Relaxed crystal structures

BiRuTaO7 (P63mc), relaxed in r2SCAN+rVV10:
{"group": "P6_3mc", "cell": {"a": 5.722, "c": 9.876}, "sites": [["Bi", "2a", 0, 0, 0], ["Ru", "2b", "1/3", "2/3", 0.2118], ["Ta", "2b", "1/3", "2/3", 0.7862], ["O", "2b", "1/3", "2/3", 0.3824], ["O", "6c", 0.1673, 0.8327, 0.8716], ["O", "6c", 0.4978, 0.5022, 0.6409]]}

BiRuTaO7 (Imma), relaxed in r2SCAN+rVV10:
{"group": "Imma", "cell": {"a": 7.229, "b": 10.36, "c": 7.523}, "sites": [["Bi", "4a", 0, 0, 0], ["Ru", "4b", 0, 0, 0.5], ["Ta", "4c", 0.25, 0.25, 0.25], ["O", "4e", 0, 0.25, 0.1579], ["O", "8h", 0, 0.4256, 0.7133], ["O", "16j", 0.2067, 0.3876, 0.4272]]}

BiRuTaO7 (P-1), relaxed in r2SCAN+rVV10:
{"group": "P-1", "cell": {"a": 9.433, "b": 4.943, "c": 5.441, "alpha": 89.14, "beta": 84.15, "gamma": 87.61}, "sites": [["Bi", "2i", 0.0109, 0.269, 0.2526], ["Ta", "2i", 0.3075, 0.2104, 0.7951], ["Ru", "2i", 0.3132, 0.7194, 0.3086], ["O", "2i", 0.1235, 0.4138, 0.8844], ["O", "2i", 0.1153, 0.6029, 0.3829], ["O", "2i", 0.2368, 0.0375, 0.5276], ["O", "2i", 0.2442, 0.9552, 0.0482], ["O", "2i", 0.3612, 0.4585, 0.0935], ["O", "2i", 0.3608, 0.5526, 0.5854], ["O", "2i", 0.5046, 0.1238, 0.7469]]}

BiRuTaO7 (C2), relaxed in r2SCAN+rVV10:
{"group": "C2", "cell": {"a": 12.589, "b": 7.423, "c": 7.179, "beta": 124.39}, "sites": [["Bi", "2a", 0, 0, 0], ["Bi", "2b", 0, 0.0197, 0.5], ["Ru", "2a", 0, 0.5666, 0], ["Ru", "2b", 0, 0.5586, 0.5], ["Ta", "4c", 0.2361, 0.3038, 0.4764], ["O", "4c", 0.0481, 0.5631, 0.8043], ["O", "4c", 0.0985, 0.0689, 0.8732], ["O", "4c", 0.1179, 0.761, 0.5601], ["O", "4c", 0.1183, 0.7652, 0.1761], ["O", "4c", 0.1228, 0.3747, 0.5637], ["O", "4c", 0.1236, 0.3741, 0.1807], ["O", "4c", 0.1804, 0.0546, 0.4303]]}

BiRuTaO7 (P21), relaxed in r2SCAN+rVV10:
{"group": "P2_1", "cell": {"a": 19.849, "b": 4.912, "c": 5.466, "beta": 92.41}, "sites": [["Ru", "2a", 0.0002, 0, 0.7496], ["Ru", "2a", 0.4407, 0.3033, 0.2542], ["Bi", "2a", 0.1432, 0.9876, 0.3728], ["Bi", "2a", 0.1414, 0.5091, 0.8756], ["Ta", "2a", 0.2906, -0.0201, 0.007], ["Ta", "2a", 0.2885, 0.5053, 0.5081], ["O", "2a", 0.0326, 0.2089, 0.0385], ["O", "2a", 0.0322, 0.2919, 0.539], ["O", "2a", 0.0887, 0.85, 0.7165], ["O", "2a", 0.0886, 0.6497, 0.2152], ["O", "2a", 0.1995, 0.8322, 0.0446], ["O", "2a", 0.1987, 0.6601, 0.5442], ["O", "2a", 0.2591, 0.2151, 0.7405], ["O", "2a", 0.2565, 0.2734, 0.2396], ["O", "2a", 0.3201, 0.7874, 0.3093], ["O", "2a", 0.3213, 0.7001, 0.8083], ["O", "2a", 0.3862, 0.158, 0.024], ["O", "2a", 0.3835, 0.3279, 0.4935], ["O", "2a", 0.463, 0.6109, 0.1504], ["O", "2a", 0.5009, 0.078, 0.3425]]}

BiRuTaO7 (P21), relaxed in r2SCAN+rVV10:
{"group": "P2_1", "cell": {"a": 38.481, "b": 4.842, "c": 5.489, "beta": 90.17}, "sites": [["Ru", "2a", 0, 0, 0.75], ["Ru", "2a", 0.3724, 0.0146, 0.4986], ["Ru", "2a", 0.3718, 0.4977, -0.0005], ["Ru", "2a", 0.4737, 0.3819, 0.7518], ["Bi", "2a", 0.073, 0.9888, 0.3523], ["Bi", "2a", 0.073, 0.5112, 0.8523], ["Bi", "2a", 0.2266, 0.0157, 0.598], ["Bi", "2a", 0.2266, 0.4847, 0.0979], ["Ta", "2a", 0.1502, -0.0032, 0.9786], ["Ta", "2a", 0.1502, 0.5033, 0.4786], ["Ta", "2a", 0.3027, -0.0014, 0.1732], ["Ta", "2a", 0.3027, 0.5025, 0.6739], ["O", "2a", 0.0165, 0.2028, 0.0373], ["O", "2a", 0.0165, 0.2972, 0.5373], ["O", "2a", 0.0464, 0.8548, 0.7004], ["O", "2a", 0.0464, 0.6452, 0.2004], ["O", "2a", 0.1042, 0.8269, 0.018], ["O", "2a", 0.1042, 0.6731, 0.518], ["O", "2a", 0.1333, 0.2162, 0.6986], ["O", "2a", 0.1333, 0.2838, 0.1986], ["O", "2a", 0.1689, 0.7863, 0.2588], ["O", "2a", 0.1689, 0.7137, 0.7588], ["O", "2a", 0.1977, 0.1619, 0.9355], ["O", "2a", 0.1977, 0.3378, 0.4353], ["O", "2a", 0.2577, 0.1652, 0.2598], ["O", "2a", 0.2576, 0.3361, 0.759], ["O", "2a", 0.2842, 0.7961, 0.9122], ["O", "2a", 0.2845, 0.7043, 0.412], ["O", "2a", 0.3207, 0.1876, 0.4978], ["O", "2a", 0.3203, 0.3127, -0.0025], ["O", "2a", 0.3482, 0.8134, 0.2151], ["O", "2a", 0.3479, 0.6922, 0.7168], ["O", "2a", 0.383, 0.2149, 0.7807], ["O", "2a", 0.3828, 0.2955, 0.2837], ["O", "2a", 0.4064, 0.7974, 0.479], ["O", "2a", 0.4069, 0.7083, -0.0202], ["O", "2a", 0.451, 0.2796, 0.5057], ["O", "2a", 0.4546, 0.2594, 1.005], ["O", "2a", 0.4749, 0.73, 0.762], ["O", "2a", 0.5146, 0.2604, 0.7353]]}

BiRuTaO7 (P21), relaxed in r2SCAN+rVV10:
{"group": "P2_1", "cell": {"a": 9.034, "b": 4.991, "c": 5.46, "beta": 90.35}, "sites": [["Ta", "2a", -0.0184, 0, 0.7365], ["Bi", "2a", 0.3066, 0.0232, 1.118], ["Ru", "2a", 0.3509, 0.6468, 0.6362], ["O", "2a", 0.0554, 0.2565, -0.0278], ["O", "2a", 0.062, 0.1703, 0.4518], ["O", "2a", 0.1984, 0.8384, 0.78], ["O", "2a", 0.2192, 0.6301, 0.3028], ["O", "2a", 0.303, 0.3301, 0.7068], ["O", "2a", 0.4447, 0.9135, 0.4657], ["O", "2a", 0.5439, 0.2363, 0.0773]]}

BiRuTaO7 (P21/c), relaxed in r2SCAN+rVV10:
{"group": "P2_1/c", "cell": {"a": 5.459, "b": 5.007, "c": 19.288, "beta": 72.74}, "sites": [["Ta", "4e", 0.2451, 0.4235, 0.7426], ["Bi", "4e", 0.4746, 0.4399, 0.8979], ["Ru", "4e", 0.9615, 0.0723, 0.9254], ["O", "4e", 0.4471, 0.6722, 0.7792], ["O", "4e", 0.9165, 0.5937, 0.7799], ["O", "4e", 0.1787, 0.2701, 0.8492], ["O", "4e", 0.6838, 0.0687, 0.8541], ["O", "4e", 0.0232, 0.7562, 0.8964], ["O", "4e", 0.7296, 0.3204, 0.9703], ["O", "4e", 0.2092, 0.1386, 0.9715]]}

BiRuTaO7 (P1), relaxed in r2SCAN+rVV10:
{"group": "P1", "cell": {"a": 38.116, "b": 4.857, "c": 5.48, "alpha": 89.92, "beta": 88.94, "gamma": 89.7}, "sites": [["Ru", "1a", 0, 0, 0.75], ["Ru", "1a", 0, 0.4813, 0.2499], ["Ru", "1a", 0.9336, -0.0204, 0.44], ["Ru", "1a", 0.9336, 0.5064, 0.9404], ["Ru", "1a", 0.8446, -0.0054, 0.4746], ["Ru", "1a", 0.8445, 0.4984, 0.9748], ["Ru", "1a", 0.3852, 0.6064, 0.3584], ["Ru", "1a", 0.4574, 0.8657, 0.3362], ["Bi", "1a", 0.0763, 0.9775, 0.3344], ["Bi", "1a", 0.0762, 0.4975, 0.8346], ["Bi", "1a", 0.2331, -0.0076, 0.5833], ["Bi", "1a", 0.2325, 0.4694, 0.0843], ["Bi", "1a", 0.7684, 0.9837, 0.8579], ["Bi", "1a", 0.7683, 0.5159, 0.3585], ["Bi", "1a", 0.6129, 0.0199, 0.6154], ["Bi", "1a", 0.6123, 0.4913, 0.1158], ["Ta", "1a", 0.1529, -0.0086, 0.9573], ["Ta", "1a", 0.1529, 0.4758, 0.4579], ["Ta", "1a", 0.3078, -0.0199, 0.1795], ["Ta", "1a", 0.3077, 0.4882, 0.6791], ["Ta", "1a", 0.6902, 0.0019, 0.2337], ["Ta", "1a", 0.6902, 0.5043, 0.7342], ["Ta", "1a", 0.5357, 0.0142, 1.0205], ["Ta", "1a", 0.5355, 0.4934, 0.5226], ["O", "1a", 0.0156, 0.1884, 0.0298], ["O", "1a", 0.0157, 0.2914, 0.53], ["O", "1a", 0.0444, 0.8415, 0.6978], ["O", "1a", 0.0444, 0.636, 0.1978], ["O", "1a", 0.1037, 0.8143, 0.0059], ["O", "1a", 0.1037, 0.6577, 0.5058], ["O", "1a", 0.1304, 0.2265, 0.7091], ["O", "1a", 0.1305, 0.2422, 0.2098], ["O", "1a", 0.1678, 0.7482, 0.2269], ["O", "1a", 0.1678, 0.7175, 0.7272], ["O", "1a", 0.1971, 0.1669, 0.9328], ["O", "1a", 0.1975, 0.2991, 0.4313], ["O", "1a", 0.2575, 0.1246, 0.2353], ["O", "1a", 0.2576, 0.3339, 0.7384], ["O", "1a", 0.2875, 0.7701, 0.9076], ["O", "1a", 0.2854, 0.6869, 0.4073], ["O", "1a", 0.3181, 0.1773, 0.4778], ["O", "1a", 0.32, 0.2756, -0.0266], ["O", "1a", 0.3527, 0.7808, 0.1679], ["O", "1a", 0.3537, 0.649, 0.6202], ["O", "1a", 0.3857, 0.2718, 0.3123], ["O", "1a", 0.4208, 0.7146, 0.558], ["O", "1a", 0.9829, 0.8061, 0.446], ["O", "1a", 0.9828, 0.6763, 0.9461], ["O", "1a", 0.9529, 0.1784, 0.7447], ["O", "1a", 0.9529, 0.3061, 0.2448], ["O", "1a", 0.9216, 0.7891, 0.1606], ["O", "1a", 0.9215, 0.698, 0.6606], ["O", "1a", 0.8906, 0.1568, 0.4658], ["O", "1a", 0.8906, 0.3327, 0.9665], ["O", "1a", 0.8559, 0.7479, 0.7263], ["O", "1a", 0.8559, 0.7442, 0.2263], ["O", "1a", 0.8281, 0.2459, 0.2281], ["O", "1a", 0.8282, 0.2483, 0.7282], ["O", "1a", 0.7957, 0.8623, 0.502], ["O", "1a", 0.7956, 0.6347, 1.002], ["O", "1a", 0.7365, 0.8219, 0.1942], ["O", "1a", 0.7365, 0.681, 0.6939], ["O", "1a", 0.7082, 0.2321, 0.5019], ["O", "1a", 0.7084, 0.274, 1.0024], ["O", "1a", 0.6712, 0.7764, 0.9681], ["O", "1a", 0.6711, 0.7329, 0.4687], ["O", "1a", 0.643, 0.1769, 0.2793], ["O", "1a", 0.6431, 0.3332, 0.7793], ["O", "1a", 0.5832, 0.1607, 0.9661], ["O", "1a", 0.5833, 0.354, 0.4674], ["O", "1a", 0.5521, 0.7996, 0.295], ["O", "1a", 0.5513, 0.7179, 0.7941], ["O", "1a", 0.5187, 0.2102, 0.7275], ["O", "1a", 0.5204, 0.3115, 0.2238], ["O", "1a", 0.486, 0.8396, 0.0738], ["O", "1a", 0.4877, 0.7052, 0.534], ["O", "1a", 0.4551, 0.2008, 0.3927], ["O", "1a", 0.4201, 0.7544, 0.1393], ["O", "1a", 0.4038, 0.2158, 0.8274], ["O", "1a", 0.4343, 0.2518, 0.8707]]}

BiRuTaO7 (P-1), relaxed in r2SCAN+rVV10:
{"group": "P-1", "cell": {"a": 20.4, "b": 4.91, "c": 5.459, "alpha": 89.86, "beta": 91.3, "gamma": 81.82}, "sites": [["Ru", "1d", 0.5, 0, 0], ["Ru", "1h", 0.5, 0.5, 0.5], ["Ru", "2i", 0.0668, 0.0972, 0.0418], ["Ta", "2i", 0.2162, 0.1711, 0.7601], ["Ta", "2i", 0.2146, 0.6495, 0.2622], ["Bi", "2i", 0.3611, 0.0918, 0.3849], ["Bi", "2i", 0.3591, 0.5718, 0.8863], ["O", "2i", 0.0009, 0.0602, 0.7961], ["O", "2i", 0.0606, 0.4227, 0.125], ["O", "2i", 0.1235, 0.0464, 0.7939], ["O", "2i", 0.1252, 0.9054, 0.2497], ["O", "2i", 0.1835, 0.3886, 0.4642], ["O", "2i", 0.1867, 0.4755, 0.9619], ["O", "2i", 0.249, 0.9242, 0.0286], ["O", "2i", 0.2462, 0.8659, 0.5281], ["O", "2i", 0.3044, 0.2767, 0.719], ["O", "2i", 0.3043, 0.45, 0.22], ["O", "2i", 0.413, 0.2014, 0.0403], ["O", "2i", 0.413, 0.4013, 0.5402], ["O", "2i", 0.4683, 0.8109, 0.7128], ["O", "2i", 0.468, 0.7271, 0.2132]]}

BiRuTaO7 (P1), no spin, relaxed in r2SCAN+rVV10:
{"group": "P1", "cell": {"a": 37.982, "b": 4.849, "c": 5.395, "alpha": 89.88, "beta": 90.53, "gamma": 89.92}, "sites": [["Ru", "1a", 0, 0, 0.75], ["Ru", "1a", 0, 0.4933, 0.2497], ["Ta", "1a", 0.9288, 1.003, 0.4232], ["Ta", "1a", 0.9287, 0.4902, 0.9237], ["Ta", "1a", 0.8365, 1.0027, 0.5042], ["Ta", "1a", 0.8365, 0.4938, 1.0046], ["Ru", "1a", 0.3826, 0.6103, 0.3891], ["Ru", "1a", 0.4533, 0.8856, 0.3876], ["Bi", "1a", 0.077, 0.9858, 0.3733], ["Bi", "1a", 0.0771, 0.506, 0.8742], ["Bi", "1a", 0.23, 1.0007, 0.624], ["Bi", "1a", 0.2315, 0.4893, 0.1275], ["Bi", "1a", 0.7621, 0.9949, 0.917], ["Bi", "1a", 0.7618, 0.5059, 0.4174], ["Bi", "1a", 0.6049, 0.0077, 0.6598], ["Bi", "1a", 0.6061, 0.4995, 0.1638], ["Ru", "1a", 0.1519, 0.9973, 0.9923], ["Ru", "1a", 0.1518, 0.4928, 0.4922], ["Ta", "1a", 0.3049, 0.9857, 0.2128], ["Ta", "1a", 0.3051, 0.4992, 0.7111], ["Ru", "1a", 0.6836, -0.0003, 0.2991], ["Ru", "1a", 0.6835, 0.5048, 0.7992], ["Ta", "1a", 0.5309, 0.0002, 0.0685], ["Ta", "1a", 0.5309, 0.5092, 0.5671], ["O", "1a", 0.0129, 0.2008, 0.0328], ["O", "1a", 0.0128, 0.2917, 0.5326], ["O", "1a", 0.0448, 0.8315, 0.7081], ["O", "1a", 0.0448, 0.6606, 0.2081], ["O", "1a", 0.1028, 0.8507, 0.0255], ["O", "1a", 0.1027, 0.6401, 0.5252], ["O", "1a", 0.1322, 0.2131, 0.7143], ["O", "1a", 0.1322, 0.2768, 0.2147], ["O", "1a", 0.1643, 0.7731, 0.2588], ["O", "1a", 0.1642, 0.7163, 0.7586], ["O", "1a", 0.1955, 0.1652, 0.9523], ["O", "1a", 0.1961, 0.3264, 0.4516], ["O", "1a", 0.2538, 0.1266, 0.2658], ["O", "1a", 0.2543, 0.3482, 0.7704], ["O", "1a", 0.2834, 0.7942, 0.9198], ["O", "1a", 0.281, 0.6766, 0.4172], ["O", "1a", 0.314, 0.1753, 0.5193], ["O", "1a", 0.3161, 0.2945, 1.0142], ["O", "1a", 0.3491, 0.7913, 0.1959], ["O", "1a", 0.3505, 0.6548, 0.6514], ["O", "1a", 0.3825, 0.2759, 0.3368], ["O", "1a", 0.419, 0.7202, 0.6015], ["O", "1a", 0.9815, 0.8127, 0.4424], ["O", "1a", 0.9815, 0.6806, 0.9424], ["O", "1a", 0.9509, 0.1753, 0.7452], ["O", "1a", 0.951, 0.3183, 0.2451], ["O", "1a", 0.9201, 0.8086, 0.1334], ["O", "1a", 0.92, 0.6853, 0.6335], ["O", "1a", 0.8837, 0.1499, 0.4759], ["O", "1a", 0.8837, 0.3449, 0.9767], ["O", "1a", 0.8457, 0.8145, 0.8168], ["O", "1a", 0.8456, 0.6813, 0.317], ["O", "1a", 0.8151, 0.1867, 0.2103], ["O", "1a", 0.8152, 0.3094, 0.7109], ["O", "1a", 0.7853, 0.862, 0.5617], ["O", "1a", 0.7852, 0.6358, 0.0611], ["O", "1a", 0.7276, 0.8334, 0.2554], ["O", "1a", 0.7274, 0.6701, 0.7542], ["O", "1a", 0.6995, 0.2173, 0.567], ["O", "1a", 0.6993, 0.287, 0.0678], ["O", "1a", 0.6666, 0.7879, 1.0125], ["O", "1a", 0.666, 0.717, 0.5115], ["O", "1a", 0.6383, 0.1599, 0.3195], ["O", "1a", 0.6388, 0.3448, 0.8172], ["O", "1a", 0.5808, 0.1556, 1.0103], ["O", "1a", 0.5812, 0.3659, 0.5141], ["O", "1a", 0.5546, 0.8171, 0.3589], ["O", "1a", 0.5521, 0.7065, 0.8567], ["O", "1a", 0.5188, 0.2041, 0.7659], ["O", "1a", 0.5208, 0.3209, 0.2608], ["O", "1a", 0.4851, 0.8408, 0.1266], ["O", "1a", 0.4865, 0.7084, 0.5825], ["O", "1a", 0.453, 0.2203, 0.4393], ["O", "1a", 0.4167, 0.7749, 0.1757], ["O", "1a", 0.4036, 0.2065, 0.8712], ["O", "1a", 0.4328, 0.2905, 0.9078]]}

BiRuTaO7 (Pnma), relaxed in r2SCAN+rVV10:
{"group": "Pnma", "cell": {"a": 19.779, "b": 7.524, "c": 6.55}, "sites": [["Bi", "4c", 0.0882, 0.25, 0.1666], ["Bi", "4c", 0.3889, 0.25, 0.801], ["Ru", "8d", 0.0895, 0.505, 0.7368], ["Ta", "8d", 0.2301, -0.0008, 0.0217], ["O", "4c", 0.0751, 0.25, 0.8265], ["O", "4c", 0.2074, 0.25, 0.0856], ["O", "4c", 0.2655, 0.25, 0.4787], ["O", "4c", 0.3895, 0.25, 0.151], ["O", "8d", 0.0109, 0.5696, 0.8315], ["O", "8d", 0.0776, 0.0484, 0.4779], ["O", "8d", 0.1246, 0.5308, 0.0289], ["O", "8d", 0.1905, 0.0212, 0.7249], ["O", "8d", 0.1971, 0.5632, 0.3274]]}
